Relaxed surfaces of LaPt2B2C (I4/mmm)

Miller indices refer to the conventional cell with roughly a = 3.9 Å, c = 10.8 Å. A slab's termination, or an adsorbate's site, needn't be the most stable one. Unless it was free, the lattice is the bulk crystal's, which may come from another functional.

A (112) slab (6 B, 3 C, 3 La and 6 Pt atoms), relaxed in r2SCAN:
18
Lattice="5.4914 0 0 0 6.036 0 0 0 21.8806" pbc="T T F"
B 0 3.561 8.038
La 2.746 4.908 8.445
C 0 4.949 8.462
Pt 1.351 1.987 8.552
Pt 4.14 1.987 8.552
B 0 0.253 9.125
B 2.746 2.263 10.16
Pt 1.38 0.52 10.94
Pt 4.111 0.52 10.94
La 0 3.538 10.94
C 2.746 3.538 10.94
B 2.746 4.813 11.721
B 0 0.787 12.755
Pt 1.351 5.089 13.329
Pt 4.14 5.089 13.329
C 0 2.127 13.419
La 2.746 2.168 13.436
B 0 3.516 13.843

A (112) slab with H added as an adsorbate (6 B, 3 C, 1 H, 3 La and 6 Pt atoms), relaxed in r2SCAN with the first 11 atoms held:
19
Lattice="5.4914 0 0 0 6.036 0 0 0 21.8806" pbc="T T F"
B 0 3.561 6.788
C 0 4.949 7.212
La 2.746 4.908 7.195
Pt 1.351 1.987 7.302
Pt 4.14 1.987 7.302
B 0 0.253 7.875
B 2.746 2.263 8.91
Pt 1.38 0.52 9.69
Pt 4.111 0.52 9.69
La 0 3.538 9.69
C 2.746 3.538 9.69
B 2.746 4.871 10.371
B 5.491 0.812 11.465
La 2.745 2.167 12.132
Pt 1.347 5.12 12.118
Pt 4.141 5.121 12.12
C 5.49 2.132 12.169
B 5.491 3.512 12.575
H 2.745 4.647 13.109

A (112) slab with CH3 added as an adsorbate (6 B, 4 C, 3 H, 3 La and 6 Pt atoms), relaxed in r2SCAN with the first 11 atoms held:
22
Lattice="5.4914 0 0 0 6.036 0 0 0 21.8806" pbc="T T F"
B 0 3.561 6.788
C 0 4.949 7.212
La 2.746 4.908 7.195
Pt 1.351 1.987 7.302
Pt 4.14 1.987 7.302
B 0 0.253 7.875
B 2.746 2.263 8.91
Pt 1.38 0.52 9.69
Pt 4.111 0.52 9.69
La 0 3.538 9.69
C 2.746 3.538 9.69
B 2.746 4.781 10.504
B 0.001 0.815 11.533
Pt 1.365 5.102 12.08
Pt 4.127 5.102 12.078
C 0 2.142 12.174
La 2.746 2.129 12.157
B 5.49 3.475 12.903
C 5.489 3.504 14.528
H 0.871 2.977 14.936
H 4.615 2.975 14.934
H 5.487 4.506 14.958

A (112) slab with CH3 added as an adsorbate (6 B, 4 C, 3 H, 3 La and 6 Pt atoms), relaxed in r2SCAN with the first 11 atoms held:
22
Lattice="5.4914 0 0 0 6.036 0 0 0 21.8806" pbc="T T F"
B 0 3.561 6.788
C 0 4.949 7.212
La 2.746 4.908 7.195
Pt 1.351 1.987 7.302
Pt 4.14 1.987 7.302
B 0 0.253 7.875
B 2.746 2.263 8.91
Pt 1.38 0.52 9.69
Pt 4.111 0.52 9.69
La 0 3.538 9.69
C 2.746 3.538 9.69
B 2.746 4.849 10.413
B 5.471 0.837 11.473
Pt 1.286 5.18 12.037
La 2.711 2.237 12.139
C 5.431 2.177 12.148
Pt 4.022 5.178 12.202
B 0.114 3.559 12.489
C 3.625 4.556 14.202
H 3.603 3.475 14.408
H 2.688 4.977 14.563
H 4.458 4.931 14.796

A (112) slab (8 B, 4 C, 4 La and 8 Pt atoms), relaxed in RPBE:
24
Lattice="5.5495 0 0 0 6.0748 0 0 0 24.4115" pbc="T T F"
B 0 3.601 8.051
C 0 5.006 8.441
La 2.775 4.951 8.436
Pt 1.364 2.025 8.576
Pt 4.186 2.025 8.576
B 0 0.278 9.106
B 2.775 2.315 10.181
Pt 1.388 0.488 10.94
Pt 4.161 0.488 10.94
La 0 3.584 11.009
C 2.775 3.591 10.986
B 2.775 4.926 11.66
B 0 0.887 12.751
C 0 2.221 13.425
La 2.775 2.228 13.403
Pt 1.387 5.325 13.471
Pt 4.163 5.325 13.471
B 0 3.498 14.23
B 2.775 5.534 15.306
Pt 1.411 3.787 15.836
Pt 4.138 3.787 15.836
C 2.775 0.807 15.97
La 0 0.862 15.976
B 2.775 2.212 16.36

A (112) slab with H added as an adsorbate (16 B, 8 C, 1 H, 8 La and 16 Pt atoms), relaxed in RPBE with the first 24 atoms held:
49
Lattice="5.5495 6.0748 0 -5.5495 6.0748 0 0 0 24.4115" pbc="T T F"
B 0 3.601 6.801
B 0 9.675 6.801
La -2.775 4.951 7.186
C 0 5.006 7.191
La 2.775 4.951 7.186
C 0 11.081 7.191
Pt -1.364 2.025 7.326
Pt 1.364 2.025 7.326
Pt -1.364 8.1 7.326
Pt 1.364 8.1 7.326
B 0 0.278 7.856
B 0 6.353 7.856
B -2.775 8.39 8.931
B 2.775 8.39 8.931
C -2.775 3.591 9.736
C 2.775 3.591 9.736
Pt -4.161 6.563 9.69
Pt -1.388 6.563 9.69
Pt 1.388 6.563 9.69
Pt 4.161 6.563 9.69
La 0 3.584 9.759
La 0 9.659 9.759
B -2.775 4.926 10.41
B 2.775 4.926 10.41
B 0 0.906 11.489
B 0 6.999 11.518
La -2.774 8.317 12.144
La 2.774 8.317 12.144
C 0 2.235 12.171
Pt -4.162 5.308 12.225
Pt -1.383 5.343 12.21
Pt 1.383 5.343 12.21
Pt 4.162 5.308 12.225
C 0 8.33 12.209
B 0 9.666 12.916
B 0 3.521 12.961
B -2.758 5.559 14.038
B 2.758 5.559 14.038
Pt -1.412 3.81 14.574
Pt 1.412 3.81 14.574
La 0 0.896 14.698
C -2.771 6.901 14.712
La 0 6.929 14.694
C 2.771 6.901 14.712
Pt -1.407 9.904 14.655
Pt 1.407 9.904 14.655
B -2.816 8.303 15.097
B 2.816 8.303 15.097
H 0 9.443 15.681

A (112) slab with H added as an adsorbate (16 B, 8 C, 1 H, 8 La and 16 Pt atoms), relaxed in RPBE with the first 24 atoms held:
49
Lattice="5.5495 6.0748 0 -5.5495 6.0748 0 0 0 24.4115" pbc="T T F"
B 0 3.601 6.801
B 0 9.675 6.801
La -2.775 4.951 7.186
C 0 5.006 7.191
La 2.775 4.951 7.186
C 0 11.081 7.191
Pt -1.364 2.025 7.326
Pt 1.364 2.025 7.326
Pt -1.364 8.1 7.326
Pt 1.364 8.1 7.326
B 0 0.278 7.856
B 0 6.353 7.856
B -2.775 8.39 8.931
B 2.775 8.39 8.931
C -2.775 3.591 9.736
C 2.775 3.591 9.736
Pt -4.161 6.563 9.69
Pt -1.388 6.563 9.69
Pt 1.388 6.563 9.69
Pt 4.161 6.563 9.69
La 0 3.584 9.759
La 0 9.659 9.759
B -2.775 4.926 10.41
B 2.775 4.926 10.41
B 0 0.891 11.502
B 0 6.966 11.502
La -2.775 8.316 12.147
C -0.01 2.222 12.184
Pt -4.164 5.339 12.21
Pt -1.386 5.339 12.21
Pt 1.386 5.338 12.219
Pt 4.164 5.338 12.219
C 0.01 8.296 12.184
La 2.775 8.323 12.214
B 0.007 3.488 12.997
B -0.007 9.563 12.997
B 2.775 5.614 14.04
B -2.775 5.534 14.058
Pt -1.402 3.812 14.587
Pt 1.409 3.796 14.587
Pt -1.409 9.87 14.587
Pt 1.402 9.886 14.587
La 0.012 0.851 14.723
C -2.775 6.885 14.714
La -0.012 6.926 14.723
C 2.775 6.918 14.745
B -2.775 8.296 15.098
B 2.775 8.275 15.415
H 2.775 8.407 16.634

A (112) slab with H added as an adsorbate (16 B, 8 C, 1 H, 8 La and 16 Pt atoms), relaxed in RPBE with the first 24 atoms held:
49
Lattice="5.5495 6.0748 0 -5.5495 6.0748 0 0 0 24.4115" pbc="T T F"
B 0 3.601 6.801
B 0 9.675 6.801
La -2.775 4.951 7.186
C 0 5.006 7.191
La 2.775 4.951 7.186
C 0 11.081 7.191
Pt -1.364 2.025 7.326
Pt 1.364 2.025 7.326
Pt -1.364 8.1 7.326
Pt 1.364 8.1 7.326
B 0 0.278 7.856
B 0 6.353 7.856
B -2.775 8.39 8.931
B 2.775 8.39 8.931
C -2.775 3.591 9.736
C 2.775 3.591 9.736
Pt -4.161 6.563 9.69
Pt -1.388 6.563 9.69
Pt 1.388 6.563 9.69
Pt 4.161 6.563 9.69
La 0 3.584 9.759
La 0 9.659 9.759
B -2.775 4.926 10.41
B 2.775 4.926 10.41
B 0.007 0.901 11.488
B 0.005 6.994 11.512
La -2.782 8.317 12.143
La 2.773 8.317 12.132
C 0.002 2.228 12.176
Pt -4.15 5.269 12.249
Pt 1.392 5.343 12.214
Pt 4.169 5.336 12.206
Pt -1.373 5.353 12.206
C 0 8.322 12.203
B -0.008 9.645 12.933
B 0.006 3.511 12.967
B -2.743 5.574 14.037
B 2.754 5.571 14.041
Pt -1.412 3.841 14.568
Pt 1.392 3.817 14.585
Pt -1.442 9.927 14.579
La -0.007 0.88 14.697
C -2.782 6.917 14.704
C 2.755 6.925 14.702
La -0.019 6.986 14.702
Pt 1.349 9.914 14.692
B -2.791 8.322 15.097
B 2.874 8.326 15.051
H 0.773 9.254 16.056

A (112) slab with CH3 added as an adsorbate (16 B, 9 C, 3 H, 8 La and 16 Pt atoms), relaxed in RPBE with the first 24 atoms held:
52
Lattice="5.5495 6.0748 0 -5.5495 6.0748 0 0 0 24.4115" pbc="T T F"
B 0 3.601 6.801
B 0 9.675 6.801
La -2.775 4.951 7.186
C 0 5.006 7.191
La 2.775 4.951 7.186
C 0 11.081 7.191
Pt -1.364 2.025 7.326
Pt 1.364 2.025 7.326
Pt -1.364 8.1 7.326
Pt 1.364 8.1 7.326
B 0 0.278 7.856
B 0 6.353 7.856
B -2.775 8.39 8.931
B 2.775 8.39 8.931
C -2.775 3.591 9.736
C 2.775 3.591 9.736
Pt -4.161 6.563 9.69
Pt -1.388 6.563 9.69
Pt 1.388 6.563 9.69
Pt 4.161 6.563 9.69
La 0 3.584 9.759
La 0 9.659 9.759
B -2.775 4.926 10.41
B 2.775 4.926 10.41
B -0.001 0.887 11.5
B 0.001 6.962 11.5
La 2.775 8.314 12.149
C 0.008 2.22 12.181
Pt -4.162 5.338 12.218
Pt -1.388 5.338 12.218
Pt 1.386 5.334 12.21
Pt 4.163 5.334 12.21
La -2.775 8.324 12.23
C -0.007 8.294 12.181
B -0.001 3.481 13.003
B 0.002 9.555 13.003
B -2.775 5.637 14.043
B 2.774 5.515 14.067
Pt -1.411 3.795 14.585
Pt 1.41 3.796 14.595
Pt -1.411 9.871 14.594
Pt 1.41 9.869 14.586
La -0.017 0.844 14.718
C -2.775 6.941 14.745
La 0.017 6.919 14.719
C 2.775 6.877 14.706
B 2.775 8.288 15.084
B -2.778 8.252 15.524
C -2.789 8.263 17.159
H 2.743 3.193 17.602
H -3.663 7.717 17.561
H -1.906 7.742 17.577

A (112) slab with CH3 added as an adsorbate (16 B, 9 C, 3 H, 8 La and 16 Pt atoms), relaxed in RPBE with the first 24 atoms held:
52
Lattice="5.5495 6.0748 0 -5.5495 6.0748 0 0 0 24.4115" pbc="T T F"
B 0 3.601 6.801
B 0 9.675 6.801
La -2.775 4.951 7.186
C 0 5.006 7.191
La 2.775 4.951 7.186
C 0 11.081 7.191
Pt -1.364 2.025 7.326
Pt 1.364 2.025 7.326
Pt -1.364 8.1 7.326
Pt 1.364 8.1 7.326
B 0 0.278 7.856
B 0 6.353 7.856
B -2.775 8.39 8.931
B 2.775 8.39 8.931
C -2.775 3.591 9.736
C 2.775 3.591 9.736
Pt -4.161 6.563 9.69
Pt -1.388 6.563 9.69
Pt 1.388 6.563 9.69
Pt 4.161 6.563 9.69
La 0 3.584 9.759
La 0 9.659 9.759
B -2.775 4.926 10.41
B 2.775 4.926 10.41
B -0.014 0.894 11.493
B -0.008 6.99 11.511
La -2.768 8.32 12.124
La 2.783 8.312 12.138
C -0.006 2.226 12.176
Pt -4.165 5.349 12.199
Pt -1.387 5.337 12.212
Pt 1.379 5.361 12.205
C -0.009 8.313 12.211
Pt 4.156 5.248 12.269
B -0.015 3.51 12.962
B -0.027 9.623 12.963
B -2.756 5.578 14.032
B 2.734 5.591 14.042
Pt 1.448 9.934 14.547
Pt -1.39 3.831 14.585
Pt 1.409 3.865 14.556
La 0.011 0.897 14.684
C -2.755 6.939 14.683
C 2.785 6.933 14.706
La 0.021 7.021 14.71
Pt -1.337 9.931 14.762
B -2.906 8.339 15.003
B 2.787 8.34 15.094
C -1.013 9.444 16.836
H -0.879 8.375 17.089
H -0.127 9.975 17.203
H -1.906 9.768 17.386

A (112) slab (16 B, 8 C, 8 La and 16 Pt atoms), relaxed in RPBE with the first 24 atoms held:
48
Lattice="5.5495 6.0748 0 -5.5495 6.0748 0 0 0 24.4115" pbc="T T F"
B 0 3.601 6.801
B 0 9.675 6.801
La -2.775 4.951 7.186
C 0 5.006 7.191
La 2.775 4.951 7.186
C 0 11.081 7.191
Pt -1.364 2.025 7.326
Pt 1.364 2.025 7.326
Pt -1.364 8.1 7.326
Pt 1.364 8.1 7.326
B 0 0.278 7.856
B 0 6.353 7.856
B -2.775 8.39 8.931
B 2.775 8.39 8.931
C -2.775 3.591 9.736
C 2.775 3.591 9.736
Pt -4.161 6.563 9.69
Pt -1.388 6.563 9.69
Pt 1.388 6.563 9.69
Pt 4.161 6.563 9.69
La 0 3.584 9.759
La 0 9.659 9.759
B -2.775 4.926 10.41
B 2.775 4.926 10.41
B 0 0.894 11.503
B 0 6.969 11.503
C 0 2.229 12.175
Pt -4.163 5.332 12.22
Pt -1.387 5.332 12.22
Pt 1.387 5.332 12.22
Pt 4.163 5.332 12.22
La -2.775 8.311 12.151
C 0 8.304 12.175
La 2.775 8.311 12.152
B 0 3.507 12.977
B 0 9.582 12.977
B -2.775 5.54 14.053
B 2.775 5.54 14.054
Pt -1.412 3.791 14.584
Pt 1.411 3.79 14.584
Pt -1.411 9.865 14.584
Pt 1.412 9.865 14.584
La 0 0.866 14.724
C -2.774 6.885 14.722
La 0 6.941 14.724
C 2.775 6.885 14.722
B -2.774 8.29 15.111
B 2.775 8.29 15.111
